Relaxed structures: P-4m2 AlInP2(001) [zincblende (100)] on Fm-3m LiF(100)

2 cells of AlInP2(001) on 4 of LiF(100), with [110] along [011]; the film is strained by −0.8% and −0.8% in the plane and +0.9% along its normal. The learned potential PET-MAD placed the film on the substrate, for up to three pairs of terminations. DFT then relaxed up to 6 Å on each side of the interface, with the rest of the substrate held and the rest of the film rigid, and the same atoms of each slab alone.

The interface (8 Al, 36 F, 8 In, 36 Li and 16 P atoms), relaxed in r2SCAN+rVV10:
104
Lattice="5.6093 0 0 0 5.6093 0 0 0 53.76" pbc="T T F"
F 1.407 1.402 7.226
F 4.212 1.402 7.226
F 1.407 4.207 7.226
F 4.212 4.207 7.226
Li 0.002 2.803 7.309
Li 2.806 2.803 7.309
Li 0.002 5.607 7.309
Li 2.806 5.607 7.309
Li 1.407 1.404 9.242
Li 4.211 1.404 9.242
Li 1.407 4.209 9.242
Li 4.211 4.209 9.242
F 0.003 0 9.253
F 2.807 0 9.253
F 0.003 2.804 9.253
F 2.807 2.804 9.253
Li 0 0 11.242
Li 2.805 0 11.242
F 1.402 1.402 11.242
F 4.207 1.402 11.242
Li 0 2.805 11.242
Li 2.805 2.805 11.242
F 1.402 4.207 11.242
F 4.207 4.207 11.242
F 0 0 13.225
F 2.805 0 13.225
Li 1.402 1.402 13.225
Li 4.207 1.402 13.225
F 0 2.805 13.225
F 2.805 2.805 13.225
Li 1.402 4.207 13.225
Li 4.207 4.207 13.225
Li 0 0 15.208
Li 2.805 0 15.208
F 1.402 1.402 15.208
F 4.207 1.402 15.208
Li 0 2.805 15.208
Li 2.805 2.805 15.208
F 1.402 4.207 15.208
F 4.207 4.207 15.208
F 0 0 17.191
F 2.805 0 17.191
Li 1.402 1.402 17.191
Li 4.207 1.402 17.191
F 0 2.805 17.191
F 2.805 2.805 17.191
Li 1.402 4.207 17.191
Li 4.207 4.207 17.191
Li 5.608 0 19.175
F 1.402 1.403 19.181
F 4.207 1.403 19.186
Li 0 2.806 19.182
Li 2.803 2.805 19.175
F 1.402 4.207 19.174
F 4.207 4.207 19.181
Li 2.802 5.608 19.182
Li 1.401 4.207 21.14
Li 1.401 1.403 21.192
Li 4.206 1.403 21.157
F 0.013 2.819 21.178
F 2.791 2.819 21.168
Li 4.206 4.207 21.193
F 0.013 5.597 21.167
F 2.79 5.596 21.178
Li 5.562 0.047 23.093
F 4.206 1.403 23.083
Li 2.849 2.758 23.095
Li 2.856 0.052 23.238
F 1.401 1.403 23.153
Li 5.556 2.753 23.238
F 4.206 4.208 23.153
F 1.401 4.208 23.388
In 1.396 4.213 25.777
P 3.051 0.259 26.24
P 5.35 2.558 26.24
Al 1.395 1.409 27.612
Al 4.201 4.213 27.612
P 2.785 2.824 28.934
P 0.006 5.603 28.935
In 4.2 1.409 30.483
In 1.395 4.214 30.508
P 2.798 0.006 32.06
P 5.603 2.811 32.06
Al 1.396 1.407 33.369
Al 4.201 4.212 33.369
P 5.6 0.007 34.675
P 2.796 2.812 34.675
In 4.199 1.41 36.238
In 1.395 4.215 36.238
P 2.798 0.006 37.8
P 5.603 2.811 37.8
Al 1.396 1.407 39.108
Al 4.201 4.212 39.108
P 5.6 0.007 40.415
P 2.796 2.812 40.415
In 4.199 1.41 41.978
In 1.395 4.215 41.978
P 2.814 0.019 43.534
P 5.589 2.798 43.533
Al 1.396 1.41 44.865
Al 4.204 4.215 44.867
P 2.539 3.072 46.235
P 0.251 5.363 46.239
In 4.192 1.408 46.553

The strained slab of P-4m2 AlInP2(001) [zincblende (100)] alone (8 Al, 8 In and 16 P atoms), relaxed in r2SCAN+rVV10:
32
Lattice="5.6093 0 0 0 5.6093 0 0 0 34.56" pbc="T T F"
In 1.39 4.216 6.919
P 3.046 0.265 7.282
P 5.341 2.561 7.282
Al 1.389 1.413 8.656
Al 4.194 4.218 8.656
P 2.78 2.826 9.981
P 5.608 5.607 9.982
In 4.194 1.411 11.532
In 1.389 4.215 11.555
P 2.794 0.006 13.105
P 5.598 2.811 13.105
Al 1.392 1.407 14.414
Al 4.196 4.212 14.414
P 5.596 0.007 15.721
P 2.791 2.812 15.721
In 4.195 1.41 17.284
In 1.39 4.215 17.284
P 2.794 0.006 18.845
P 5.598 2.811 18.845
Al 1.392 1.407 20.154
Al 4.196 4.212 20.154
P 5.596 0.007 21.46
P 2.791 2.812 21.46
In 4.195 1.41 23.024
In 1.39 4.215 23.024
P 2.809 0.019 24.579
P 5.584 2.798 24.578
Al 1.391 1.41 25.91
Al 4.199 4.215 25.912
P 2.534 3.072 27.28
P 0.246 5.363 27.285
In 4.187 1.408 27.598
